Relaxed structures: amorphous Fe78B12Si10

A learned potential made each cell by melting and quenching, and DFT then relaxed it at 0 K.

A cell of the glass, with its volume free (12 B, 78 Fe and 10 Si atoms), relaxed in r2SCAN:
100
Lattice="10.3391 0 0 0 10.3391 0 0 0 10.3391" pbc="T T T"
B 9.059 5.935 0.033
Fe 10.126 3.751 0.135
Fe 6.018 8.7 0.238
B 2.607 1.721 0.515
Fe 3.139 5.659 0.471
Fe 2.336 10.07 0.64
Fe 7.122 6.423 0.808
Fe 9.457 7.807 0.841
Fe 6.516 0.568 0.937
Fe 0.722 5.797 0.935
Fe 0.452 1.554 1.049
B 6.964 4.247 1.183
Fe 2.274 3.542 1.324
Fe 4.798 6.89 1.453
Fe 2.144 7.813 1.479
Fe 4.34 1.744 1.622
Fe 8.489 2.777 1.685
Fe 8.7 0.301 1.796
Fe 4.817 4.275 1.805
B 7.559 8.746 1.753
Fe 4.357 9.601 1.813
Fe 8.926 5.249 2.003
Si 0.441 9.578 1.996
B 8.238 7.197 2.483
Fe 2.171 1.296 2.626
Si 0.289 3.668 2.568
Fe 6.377 2.509 2.701
Fe 2.421 5.476 2.857
Fe 6.792 5.458 2.961
Fe 0.241 7.204 2.985
Fe 6.295 7.824 3.165
Si 3.76 7.881 3.248
Fe 6.341 10.226 3.19
Fe 10.256 1.299 3.473
Fe 8.914 8.976 3.465
Fe 3.77 3.079 3.735
Fe 1.948 9.374 3.701
B 5.577 4.024 3.917
Fe 4.055 0.432 4.006
Fe 4.585 5.84 4.04
Fe 8.646 3.691 4.052
Fe 8.055 1.072 4.324
Fe 8.514 6.544 4.449
Fe 1.396 2.944 4.523
Fe 0.394 5.365 4.569
B 1.893 0.924 4.728
Fe 2.362 7.185 4.934
Fe 6.294 2.438 5.14
Si 2.667 4.783 5.253
Fe 6.773 4.995 5.292
Fe 0.091 7.916 5.321
Fe 4.422 8.738 5.345
Fe 7.444 9.072 5.268
Si 6.209 7.156 5.512
Fe 10.008 10.248 5.511
Si 9.577 2.302 5.791
Si 5.789 0.301 5.904
Fe 3.658 1.755 5.878
Fe 4.803 3.953 5.961
Fe 1.991 9.669 6.067
Fe 8.761 4.622 6.36
Fe 4.249 6.224 6.397
B 10.061 6.221 6.444
Fe 1.428 1.637 6.719
Fe 0.689 4.088 6.709
Fe 8.219 7.058 6.765
Fe 7.79 1.18 6.893
Fe 1.695 6.181 7.067
Fe 6.912 3.589 7.382
Si 3.043 8.029 7.428
Fe 2.948 3.668 7.459
Si 8.243 9.257 7.469
Fe 4.175 10.1 7.518
Fe 5.598 8.149 7.727
Fe 0.11 8.276 7.702
Fe 10.015 0.461 7.84
Fe 5.222 2.073 7.83
Fe 6.333 5.817 7.764
B 3.156 1.598 8.044
B 4.883 4.253 8.041
Fe 9.485 2.932 8.15
Fe 9.857 5.774 8.517
Fe 2.051 10.002 8.514
Fe 6.46 0.058 8.722
B 7.32 2.109 8.665
Fe 3.782 6.006 8.653
Fe 7.816 7.339 9.114
Fe 1.365 2.068 9.222
Fe 1.609 4.678 9.18
Fe 1.599 7.368 9.44
Fe 7.988 4.296 9.561
B 5.584 6.965 9.586
Fe 3.756 3.239 9.725
Fe 4.257 0.681 9.784
Fe 3.828 8.372 9.754
Fe 8.804 1.513 9.911
Fe 5.591 4.947 9.948
Fe 0.161 9.76 9.985
Si 8.201 9.517 10.075
Fe 6.21 2.655 10.321

A cell of the glass, with its volume free (12 B, 78 Fe and 10 Si atoms), relaxed in r2SCAN:
100
Lattice="10.3667 0 0 0 10.3667 0 0 0 10.3667" pbc="T T T"
Fe 7.226 10.058 0.05
Fe 4.263 5.295 0.255
Fe 6.729 6.067 0.274
B 9.221 9.263 0.334
Fe 4.798 0.176 0.431
Fe 4.137 2.619 0.456
Fe 2.126 4.098 0.55
Si 2.77 9.147 0.642
Fe 0.135 2.632 0.792
Fe 0.136 5.489 1.043
Fe 2.319 6.803 1.02
B 8.537 6.081 1.29
Fe 0.671 10.358 1.296
B 5.778 8.956 1.379
Fe 6.435 1.874 1.47
Fe 8.751 0.33 1.784
Fe 8.309 3.878 1.837
Fe 7.515 8.014 1.772
Fe 9.87 8.015 1.991
Fe 5.599 4.148 2.159
Fe 5.135 6.916 2.154
Fe 3.289 5.075 2.449
B 7.068 5.842 2.358
Si 4.368 1.291 2.537
Fe 2.585 2.819 2.618
Fe 1.74 8.561 2.646
Fe 4.054 9.153 2.584
Fe 6.293 10.251 2.846
Fe 0.612 4.065 2.877
Fe 0.045 1.767 3.133
Si 1.014 6.378 3.119
Fe 2.254 0.533 3.228
Fe 9.02 5.794 3.244
Fe 7.945 1.904 3.445
Si 0.073 9.822 3.743
B 4.288 3.716 3.808
Fe 8.192 9.481 3.915
Fe 3.034 7.059 4.015
Fe 6.983 4.59 4.097
Fe 7.042 7.209 4.102
Fe 5.745 2.23 4.216
Fe 4.933 5.649 4.201
Si 9.184 3.699 4.395
B 2.919 9.12 4.403
Fe 9.455 7.623 4.617
B 6.321 9.21 4.707
Fe 4.457 0.072 4.755
Fe 2.631 4.574 4.764
Fe 3.424 2.169 4.893
Si 1.07 2.787 5.073
Fe 4.889 7.94 5.071
Fe 0.384 5.374 5.156
Fe 1.248 8.072 5.307
Fe 9.436 1.479 5.394
Fe 1.558 0.32 5.48
Fe 7.082 0.499 5.513
Fe 7.45 2.973 5.82
Fe 8.465 5.62 5.802
Fe 4.914 3.928 6.034
Fe 6.162 5.987 6.232
Fe 9.607 9.622 6.173
B 5.481 9.589 6.327
Fe 7.411 8.291 6.437
Fe 3.556 6.165 6.484
Fe 3.228 8.864 6.472
Fe 5.536 1.643 6.877
Fe 9.68 3.719 6.932
Fe 2.382 3.304 7.002
Fe 3.233 0.958 7.078
B 1.792 7.524 7.136
Fe 1.321 5.528 7.215
Fe 9.976 7.25 7.235
Fe 0.484 1.571 7.435
Fe 5.042 7.886 7.62
Fe 8.18 1.196 7.744
Fe 1.155 9.469 7.75
Fe 7.79 6.172 8.043
Fe 7.239 3.667 8.05
Fe 5.948 10.008 8.27
Fe 4.514 3.25 8.461
Fe 5.269 5.638 8.481
Fe 8.811 9.164 8.472
B 9.396 2.644 8.745
Si 2.915 4.892 8.755
B 4.293 1.17 8.92
Fe 2.875 7.325 8.852
Fe 3.371 9.72 8.899
Fe 0.735 3.77 9.029
Si 6.826 7.97 9.143
Si 6.227 1.712 9.346
Fe 2.26 1.827 9.288
Si 0.593 6.179 9.288
Fe 9.961 0.627 9.602
B 1.546 10.312 9.663
Fe 8.87 4.614 9.783
Fe 8.936 7.233 10.02
Fe 0.675 8.449 10.035
Fe 8.239 2.227 10.337
Fe 6.331 3.878 10.251
Fe 4.783 7.909 10.316

A cell of the glass, with its volume free (12 B, 78 Fe and 10 Si atoms), relaxed in r2SCAN:
100
Lattice="10.3753 0 0 0 10.3753 0 0 0 10.3753" pbc="T T T"
B 2.233 2.269 0.117
Fe 4.1 5.199 0.271
Fe 9.995 5.474 0.262
Fe 1.712 6.699 0.421
Fe 6.548 4.657 0.536
Fe 9.113 0.811 0.565
Fe 3.903 7.512 0.779
Fe 0.276 3.124 0.926
Fe 0.017 8.461 0.878
Fe 2.477 9.362 1.069
Fe 5.276 9.393 1.15
B 8.497 4.424 1.162
Fe 6.733 1.328 1.262
Fe 4.116 1.201 1.533
Fe 8.069 9.218 1.503
Fe 8.225 6.535 1.598
Fe 1.619 1.137 1.756
Fe 2.815 3.349 1.796
B 0.119 6.65 1.902
Fe 5.769 6.378 2.016
Fe 1.483 5.162 2.241
Fe 8.662 2.708 2.311
Fe 5.107 3.741 2.29
B 10.167 1.438 2.362
B 8.502 0.62 2.636
Si 3.627 5.879 2.583
Fe 9.629 4.925 2.804
Fe 1.822 7.742 2.796
Fe 7.237 4.489 2.862
Fe 0.459 9.792 3.077
Si 6.984 7.924 3.176
B 2.701 1.949 3.327
Fe 3.213 10.18 3.257
Fe 6.095 10.165 3.274
Fe 9.567 7.752 3.36
Fe 4.42 8.084 3.577
Fe 0.884 3.13 3.677
Fe 4.667 1.794 3.847
Fe 7.22 1.81 3.968
Fe 3.421 3.985 4.075
Fe 8.341 9.672 4.262
Fe 9.725 1.392 4.352
Fe 5.287 5.997 4.436
Fe 8.005 6.119 4.374
Si 5.934 3.745 4.668
Fe 2.613 6.463 4.659
B 0.797 7.782 4.687
Fe 0.298 5.652 4.816
Fe 8.632 3.724 4.878
Fe 1.861 1.094 5.154
Fe 2.459 8.973 5.24
Si 4.68 10.003 5.21
B 1.893 4.439 5.309
B 6.851 0.036 5.429
Fe 6.562 8.315 5.468
Fe 0.026 9.589 5.541
Fe 9.198 7.549 5.924
Fe 5.887 1.789 6.014
Fe 8.381 1.336 6.24
Fe 3.101 2.938 6.234
Fe 0.277 3.149 6.188
Fe 3.79 5.413 6.332
B 0.098 1.125 6.375
Fe 6.833 5.959 6.427
Fe 4.414 7.788 6.514
Fe 1.294 7.431 6.709
Fe 9.304 5.345 6.761
Fe 5.629 4.023 6.933
Fe 8.242 9.504 7.078
Fe 3.512 0.151 7.177
Fe 1.554 4.931 7.306
Fe 5.889 10.059 7.345
Fe 8.022 3.404 7.398
B 2.793 8.615 7.528
B 10.159 8.567 7.518
Fe 1.185 10.2 7.579
Si 6.589 7.834 7.901
Fe 4.654 2.039 7.996
Fe 1.915 2.345 8.335
Fe 9.818 1.572 8.367
Si 3.636 4.191 8.365
Fe 2.969 6.613 8.547
Fe 7.39 1.293 8.572
Fe 10.149 3.989 8.639
Fe 5.373 5.908 8.565
Fe 0.103 6.614 8.63
Fe 7.867 5.438 8.875
Fe 4.477 8.681 9.044
Si 6.257 3.422 9.072
Fe 1.607 8.553 9.23
Fe 9.49 9.527 9.165
Fe 3.11 0.491 9.58
Fe 7.126 9.499 9.598
Si 5.36 0.628 9.723
Fe 1.847 4.407 9.896
Si 8.616 7.532 9.88
Si 0.878 0.448 9.974
Fe 8.412 3.033 10.024
Fe 4.256 2.848 10.233
Fe 6.324 7.295 10.316

A cell of the glass, with its volume free (12 B, 78 Fe and 10 Si atoms), relaxed in r2SCAN:
100
Lattice="10.3615 0 0 0 10.3615 0 0 0 10.3615" pbc="T T T"
Fe 2.091 1.774 0.05
Fe 5.873 7.519 0.122
Fe 0.335 3.392 0.272
Fe 3.078 4.182 0.425
Fe 4.405 9.45 0.389
Fe 7.07 9.667 0.482
Fe 4.33 1.655 0.758
Fe 8.154 7.331 1.029
Fe 8.965 0.869 1.091
Fe 6.691 1.789 1.105
Fe 9.216 5.155 1.073
Fe 0.481 7.411 1.068
B 7.293 3.843 1.221
B 2.365 6.129 1.273
Si 0.533 9.964 1.383
Si 2.59 8.472 1.54
Fe 4.261 6.877 1.682
B 5.526 0.063 1.776
Fe 6.367 5.608 1.845
Si 5.099 3.557 1.981
Fe 2.621 0.426 2.125
Si 0.829 2.06 2.057
Fe 0.962 4.886 2.232
Fe 9.002 2.896 2.289
Fe 6.192 8.479 2.36
Fe 8.985 9.033 2.384
Fe 2.95 2.811 2.561
Fe 7.461 0.67 2.985
Fe 5.019 1.309 3.247
Fe 2.099 6.919 3.212
Fe 3.527 5.044 3.315
Si 10.057 6.918 3.3
Fe 6.954 3.109 3.415
Fe 4.001 9.286 3.375
Fe 10.125 0.675 3.565
Fe 7.609 6.981 3.624
Fe 1.266 9.149 3.607
Fe 8.951 4.729 3.761
Fe 4.883 7.143 3.963
Fe 0.745 3.314 4.06
Si 6.012 5.166 4.13
Fe 2.708 1.279 4.536
B 2.741 3.505 4.462
Fe 6.546 9.335 4.644
B 8.395 0.228 4.719
Fe 4.761 3.153 4.72
B 2.873 8.116 4.711
Fe 8.995 8.63 4.785
B 4.621 0.139 4.978
Fe 8.792 2.281 4.995
B 3.091 6.443 4.959
Fe 6.482 1.413 5.376
Fe 9.251 6.297 5.515
Fe 1.655 5.073 5.559
Fe 0.928 7.623 5.555
Fe 7.263 4.268 5.824
Si 0.842 2.046 5.934
Fe 4.581 8.45 5.915
Fe 4.518 5.38 6.009
Fe 2.506 9.643 5.989
Fe 0.135 10.168 5.955
Fe 6.726 7.074 6.054
Fe 9.812 4.089 6.337
Fe 2.946 3.071 6.432
Fe 8.217 0.23 6.674
Fe 4.272 0.939 6.84
Fe 2.816 7.074 7.021
Fe 5.311 3.056 7.17
Fe 9.165 8.203 7.199
Fe 6.237 9.481 7.266
B 6.465 1.2 7.403
Si 0.598 6.045 7.504
Fe 9.731 1.903 7.647
Si 8.243 5.842 7.565
Fe 7.632 2.907 7.76
Fe 1.82 0.798 7.863
Fe 6.039 5.194 7.856
Fe 1.085 8.552 8.026
B 9.886 10.111 8.004
Fe 5.008 7.266 8.113
Fe 3.387 4.92 8.187
Fe 3.699 9.253 8.237
Fe 1.346 3.393 8.307
Fe 3.624 2.546 8.79
Fe 9.581 4.393 8.818
Fe 7.433 7.88 8.785
Fe 8.003 0.512 8.998
Fe 5.54 0.839 9.157
B 5.731 9.097 9.181
B 3.46 0.575 9.423
Fe 9.58 6.783 9.386
Fe 0.059 1.03 9.647
Fe 5.763 3.401 9.807
Fe 3.025 7.222 9.804
Fe 7.397 5.329 9.864
Fe 1.255 5.579 9.899
Si 4.869 5.583 9.968
Fe 9.508 9.097 9.964
Fe 1.938 9.583 9.963
Fe 8.354 2.87 10.077
